Relaxed structures: Fm-3m TaN(100) on P63/mmc La(0001)

6 cells of TaN(100) on 5 of La(0001), with [01-1] along [1-100]; the film is strained by +4.7% and +0.7% in the plane and −0.8% along its normal. The learned potential PET-MAD placed the film on the substrate, for up to three pairs of terminations. DFT then relaxed up to 6 Å on each side of the interface, with the rest of the substrate held and the rest of the film rigid, and the same atoms of each slab alone.

The strained slab of Fm-3m TaN(100) alone (36 N and 36 Ta atoms), relaxed in r2SCAN+rVV10:
72
Lattice="0 6.4957 0 -9.3757 -3.2478 0 0 0 25.6" pbc="T T F"
N -6.921 -2.322 7.116
N -0.74 0.576 7.118
N -6.976 0.881 7.199
N -0.601 3.896 7.183
N -3.766 3.955 7.327
N -3.857 0.79 7.39
Ta -8.674 -1.013 7.481
Ta -5.521 -0.577 7.519
Ta -2.184 2.234 7.54
Ta -8.371 2.496 7.489
Ta -5.449 2.57 7.548
Ta -2.095 5.326 7.515
Ta -0.584 0.725 9.445
Ta -6.999 3.962 9.444
N -5.342 -1.094 9.546
N -8.457 -0.765 9.536
Ta -6.791 0.718 9.487
N -8.528 2.216 9.539
Ta -3.602 3.971 9.537
Ta -0.823 3.964 9.488
N -2.267 -0.713 9.557
Ta -3.993 0.678 9.581
N -2.311 2.17 9.581
N -5.301 2.483 9.599
N -6.949 -2.277 11.636
N -0.726 0.711 11.645
Ta -5.268 -0.792 11.725
N -6.981 0.689 11.662
N -3.817 0.966 11.71
Ta -2.123 2.471 11.744
N -3.86 3.943 11.688
N -0.682 4.225 11.656
Ta -8.667 -0.79 11.775
Ta -2.409 -0.81 11.758
Ta -8.383 2.485 11.763
Ta -5.554 2.474 11.77
Ta -6.922 0.513 13.824
Ta -3.796 0.513 13.824
Ta -0.671 0.513 13.824
Ta -6.922 3.761 13.824
Ta -3.796 3.761 13.824
Ta -0.671 3.761 13.824
N -8.48 -1.138 13.886
N -5.355 -1.138 13.886
N -8.48 2.11 13.886
N -5.355 2.11 13.886
N -2.23 2.11 13.886
N -2.23 5.358 13.886
N -6.922 0.823 15.966
N -3.796 0.823 15.966
N -0.671 0.823 15.966
N -6.922 4.071 15.966
N -3.796 4.071 15.966
N -0.671 4.071 15.966
Ta -8.486 -0.825 16.091
Ta -5.361 -0.825 16.091
Ta -8.486 2.423 16.091
Ta -5.361 2.423 16.091
Ta -2.235 2.423 16.091
Ta -2.235 5.671 16.091
Ta -6.923 0.534 18.037
Ta -3.798 0.534 18.037
Ta -0.673 0.534 18.037
Ta -6.923 3.782 18.037
Ta -3.798 3.782 18.037
Ta -0.673 3.782 18.037
N -8.485 -1.069 18.341
N -5.36 -1.069 18.341
N -8.485 2.179 18.341
N -5.36 2.179 18.341
N -2.235 2.179 18.341
N -2.235 5.427 18.341
